Relaxed structures: P6/mmm YGa2(10-11) on F-43m BAs(110)

5 cells of YGa2(10-11) on 7 of BAs(110), with [11-2-3] along [1-1-2]; the film is strained by +0.8% and −1.4% in the plane and +0.3% along its normal. The learned potential PET-MAD placed the film on the substrate, for up to three pairs of terminations. DFT then relaxed up to 6 Å on each side of the interface, with the rest of the substrate held and the rest of the film rigid, and the same atoms of each slab alone.

The interface (98 As, 98 B, 50 Ga and 25 Y atoms), relaxed in r2SCAN+rVV10:
271
Lattice="3.3803 4.7805 0 -16.9015 9.5609 0 0 0 50.4" pbc="T T F"
As -0.003 1.116 7.42
As -10.144 5.897 7.42
As -6.764 5.897 7.42
As -3.384 5.897 7.42
As -0.003 5.897 7.42
As -13.525 10.677 7.42
As -10.144 10.677 7.42
B -1.693 2.119 7.947
B -11.834 6.899 7.947
B -8.454 6.899 7.947
B -5.073 6.899 7.947
B -1.693 6.899 7.947
B -15.214 11.68 7.947
B -11.834 11.68 7.947
B -6.762 4.776 9.246
B -3.381 4.776 9.246
B -0.001 4.776 9.246
B 3.379 4.776 9.246
B -13.522 9.556 9.246
B -10.142 9.556 9.246
B -6.762 9.556 9.246
As -5.071 3.611 9.261
As -1.69 3.611 9.261
As 1.69 3.611 9.261
As -11.831 8.392 9.261
As -8.451 8.392 9.261
As -5.071 8.392 9.261
As -11.831 13.172 9.261
As 0.003 1.188 10.947
As -10.138 5.969 10.947
As -6.758 5.969 10.947
As -3.378 5.969 10.947
As 0.003 5.969 10.947
As -13.519 10.749 10.947
As -10.138 10.749 10.947
B -1.688 2.383 10.964
B -11.829 7.164 10.964
B -8.448 7.164 10.964
B -5.068 7.164 10.964
B -1.688 7.164 10.964
B -15.209 11.944 10.964
B -11.828 11.944 10.964
B 0 0 12.639
As -5.07 3.585 12.639
As -1.69 3.585 12.639
As 1.69 3.585 12.639
B -6.761 4.78 12.639
B -3.38 4.78 12.639
B 0 4.78 12.639
As -11.831 8.366 12.639
As -8.451 8.366 12.639
As -5.07 8.366 12.639
B -13.521 9.561 12.639
B -10.141 9.561 12.639
B -6.761 9.561 12.639
As -11.831 13.146 12.639
As 0 1.195 14.33
B -1.69 2.39 14.33
B 1.69 2.39 14.33
As -10.141 5.976 14.33
As -6.761 5.976 14.33
As -3.38 5.976 14.33
As 0 5.976 14.33
B -11.831 7.171 14.33
B -8.451 7.171 14.33
B -5.07 7.171 14.33
B -1.69 7.171 14.33
As -13.521 10.756 14.33
As -10.141 10.756 14.33
B -11.831 11.951 14.33
B 0 0 16.02
As -5.07 3.585 16.02
As -1.69 3.585 16.02
As 1.69 3.585 16.02
B -6.761 4.78 16.02
B -3.38 4.78 16.02
B 0 4.78 16.02
As -11.831 8.366 16.02
As -8.451 8.366 16.02
As -5.07 8.366 16.02
B -13.521 9.561 16.02
B -10.141 9.561 16.02
B -6.761 9.561 16.02
As -11.831 13.146 16.02
As 0 1.195 17.71
B -1.69 2.39 17.71
B 1.69 2.39 17.71
As -10.141 5.976 17.71
As -6.761 5.976 17.71
As -3.38 5.976 17.71
As 0 5.976 17.71
B -11.831 7.171 17.71
B -8.451 7.171 17.71
B -5.07 7.171 17.71
B -1.69 7.171 17.71
As -13.521 10.756 17.71
As -10.141 10.756 17.71
B -11.831 11.951 17.71
B 0 0 19.4
As -5.07 3.585 19.4
As -1.69 3.585 19.4
As 1.69 3.585 19.4
B -6.761 4.78 19.4
B -3.38 4.78 19.4
B 0 4.78 19.4
As -11.831 8.366 19.4
As -8.451 8.366 19.4
As -5.07 8.366 19.4
B -13.521 9.561 19.4
B -10.141 9.561 19.4
B -6.761 9.561 19.4
As -11.831 13.146 19.4
As 0 1.195 21.09
B -1.69 2.39 21.09
B 1.69 2.39 21.09
As -10.141 5.976 21.09
As -6.761 5.976 21.09
As -3.38 5.976 21.09
As 0 5.976 21.09
B -11.831 7.171 21.09
B -8.451 7.171 21.09
B -5.07 7.171 21.09
B -1.69 7.171 21.09
As -13.521 10.756 21.09
As -10.141 10.756 21.09
B -11.831 11.951 21.09
B 0 0 22.78
As -5.07 3.585 22.78
As -1.69 3.585 22.78
As 1.69 3.585 22.78
B -6.761 4.78 22.78
B -3.38 4.78 22.78
B 0 4.78 22.78
As -11.831 8.366 22.78
As -8.451 8.366 22.78
As -5.07 8.366 22.78
B -13.521 9.561 22.78
B -10.141 9.561 22.78
B -6.761 9.561 22.78
As -11.831 13.146 22.78
As 0 1.195 24.47
B -1.69 2.39 24.47
B 1.69 2.39 24.47
As -10.141 5.976 24.47
As -6.761 5.976 24.47
As -3.38 5.976 24.47
As 0 5.976 24.47
B -11.831 7.171 24.47
B -8.451 7.171 24.47
B -5.07 7.171 24.47
B -1.69 7.171 24.47
As -13.521 10.756 24.47
As -10.141 10.756 24.47
B -11.831 11.951 24.47
B -6.755 4.778 26.144
As -11.833 8.387 26.14
As -8.441 8.409 26.12
As -5.064 8.38 26.136
As -5.07 3.581 26.169
As -1.686 3.574 26.18
As 1.668 3.571 26.161
B -3.375 4.772 26.177
B -0.011 4.791 26.181
B 3.362 4.754 26.179
B -13.541 9.534 26.151
B -10.133 9.573 26.154
B -6.748 9.594 26.174
As -11.847 13.12 26.151
As -6.77 6.017 27.79
B -11.842 7.206 27.808
B -8.425 7.231 27.772
B -5.067 7.175 27.795
B -15.237 11.885 27.794
B -11.846 11.867 27.781
As -0.017 1.142 27.916
B -1.684 2.374 27.882
As -3.385 5.972 27.874
As -0.001 5.984 27.902
As -10.126 6.075 27.869
B -1.704 7.185 27.888
As -13.566 10.704 27.858
As -10.11 10.754 27.862
As -8.35 8.443 29.436
As -5.118 8.412 29.416
As 1.687 3.42 29.525
As -5.175 3.679 29.547
B 0.072 4.732 29.542
B -6.832 4.922 29.511
As -11.845 8.447 29.48
As -11.865 12.939 29.523
As -1.672 3.564 29.581
B -3.347 4.803 29.599
B -13.645 9.507 29.568
B -10.149 9.658 29.626
B -6.702 9.697 29.555
B -13.523 14.167 29.553
Ga -7.061 6.611 30.991
Ga -3.014 6.118 31.258
Ga 0.931 5.488 31.373
Ga -9.509 6.127 31.539
Y -11.979 10.713 31.501
Ga -14.75 9.831 31.576
Y 0.071 2.384 31.728
Ga -11.211 7.779 31.683
Y -3.705 3.227 31.911
Y -8.677 9.49 31.94
Y -4.291 8.711 32.002
Ga 3.031 4.326 32.164
Ga -5.17 5.99 32.538
Ga -1.17 5.135 32.567
Ga -13.339 8.038 32.721
Ga -14.386 11.851 33.66
Ga -6.318 9.993 33.959
Ga -1.546 3.363 34.149
Ga -10.388 10.913 34.136
Ga -5.608 4.279 34.159
Y 1.104 5.118 34.434
Y -15.313 8.883 34.548
Y -3.03 6.074 34.61
Y -7.096 6.972 34.552
Y -11.07 7.891 34.592
Ga -12.654 10.648 34.947
Ga 0.369 2.149 34.983
Ga -4.503 8.771 35.023
Ga -8.493 9.689 35.004
Ga -3.761 3.047 35.053
Ga -0.133 0.53 36.81
Ga -0.808 6.267 36.81
Ga -4.865 7.223 36.81
Ga -8.921 8.179 36.81
Ga -12.978 9.135 36.81
Y -1.577 3.256 37.263
Y -5.634 4.212 37.263
Y -6.31 9.949 37.263
Y -10.366 10.905 37.263
Y -14.422 11.861 37.263
Ga 1.033 5.026 37.716
Ga -3.023 5.982 37.716
Ga -7.079 6.938 37.716
Ga -11.136 7.894 37.716
Ga -15.192 8.85 37.716
Ga 0.62 3.466 39.499
Ga -3.436 4.422 39.499
Ga -7.493 5.378 39.499
Ga -8.169 11.115 39.499
Ga -12.225 12.071 39.499
Y -0.136 0.484 39.93
Y -0.812 6.221 39.93
Y -4.868 7.177 39.93
Y -8.925 8.133 39.93
Y -12.981 9.089 39.93
Ga -1.605 3.143 40.439
Ga -5.661 4.1 40.439
Ga -6.337 9.836 40.439
Ga -10.393 10.792 40.439
Ga -14.45 11.748 40.439
Ga -2.02 1.597 42.354
Ga -2.696 7.334 42.354
Ga -6.752 8.29 42.354
Ga -10.809 9.246 42.354
Ga -14.865 10.202 42.354
Y 0.596 3.341 42.623
Y -3.46 4.297 42.623
Y -7.516 5.253 42.623
Y -8.192 10.99 42.623
Y -12.249 11.946 42.623
Ga 3.118 4.816 43.031
Ga -0.938 5.772 43.031
Ga -4.995 6.728 43.031
Ga -9.051 7.684 43.031
Ga -13.107 8.641 43.031

The strained slab of P6/mmm YGa2(10-11) alone (50 Ga and 25 Y atoms), relaxed in r2SCAN+rVV10:
75
Lattice="3.3803 4.7805 0 -16.9015 9.5609 0 0 0 25.6" pbc="T T F"
Ga 1.097 5.419 7.001
Ga -2.959 6.375 7
Ga -7.015 7.331 7.001
Ga -11.072 8.287 7.001
Ga -15.128 9.243 7.001
Y 0.24 2.135 7.408
Y -3.817 3.091 7.408
Y -4.492 8.828 7.408
Y -8.549 9.784 7.408
Y -12.605 10.74 7.408
Ga -1.189 4.854 7.712
Ga -5.245 5.81 7.712
Ga -9.302 6.766 7.712
Ga -13.358 7.722 7.712
Ga -14.034 13.459 7.713
Ga -1.612 3.284 9.581
Ga -5.668 4.24 9.582
Ga -6.344 9.976 9.581
Ga -10.4 10.932 9.581
Ga -14.457 11.888 9.581
Y 0.992 5.04 10.11
Y -3.065 5.996 10.11
Y -7.121 6.952 10.11
Y -11.178 7.908 10.11
Y -15.234 8.864 10.11
Ga 0.246 2.106 10.58
Ga -3.811 3.062 10.58
Ga -4.487 8.799 10.58
Ga -8.543 9.755 10.58
Ga -12.6 10.711 10.58
Ga -0.168 0.535 12.349
Ga -0.844 6.271 12.349
Ga -4.901 7.228 12.349
Ga -8.957 8.184 12.349
Ga -13.013 9.14 12.349
Y -1.613 3.261 12.802
Y -5.669 4.217 12.802
Y -6.345 9.954 12.802
Y -10.402 10.909 12.802
Y -14.458 11.866 12.802
Ga 0.998 5.031 13.255
Ga -3.059 5.987 13.255
Ga -7.115 6.943 13.255
Ga -11.171 7.899 13.255
Ga -15.228 8.855 13.255
Ga 0.585 3.471 15.038
Ga -3.472 4.427 15.038
Ga -7.528 5.383 15.038
Ga -8.204 11.12 15.038
Ga -12.261 12.076 15.038
Y -0.171 0.489 15.469
Y -0.847 6.226 15.469
Y -4.904 7.182 15.469
Y -8.96 8.138 15.469
Y -13.017 9.094 15.469
Ga -1.64 3.148 15.978
Ga -5.697 4.104 15.978
Ga -6.373 9.841 15.978
Ga -10.429 10.797 15.978
Ga -14.485 11.753 15.978
Ga -2.055 1.602 17.893
Ga -2.732 7.338 17.893
Ga -6.788 8.294 17.893
Ga -10.844 9.251 17.893
Ga -14.901 10.207 17.893
Y 0.561 3.346 18.162
Y -3.496 4.302 18.162
Y -7.552 5.258 18.162
Y -8.228 10.995 18.162
Y -12.284 11.951 18.162
Ga 3.083 4.821 18.57
Ga -0.974 5.777 18.57
Ga -5.03 6.733 18.57
Ga -9.087 7.689 18.57
Ga -13.143 8.645 18.57
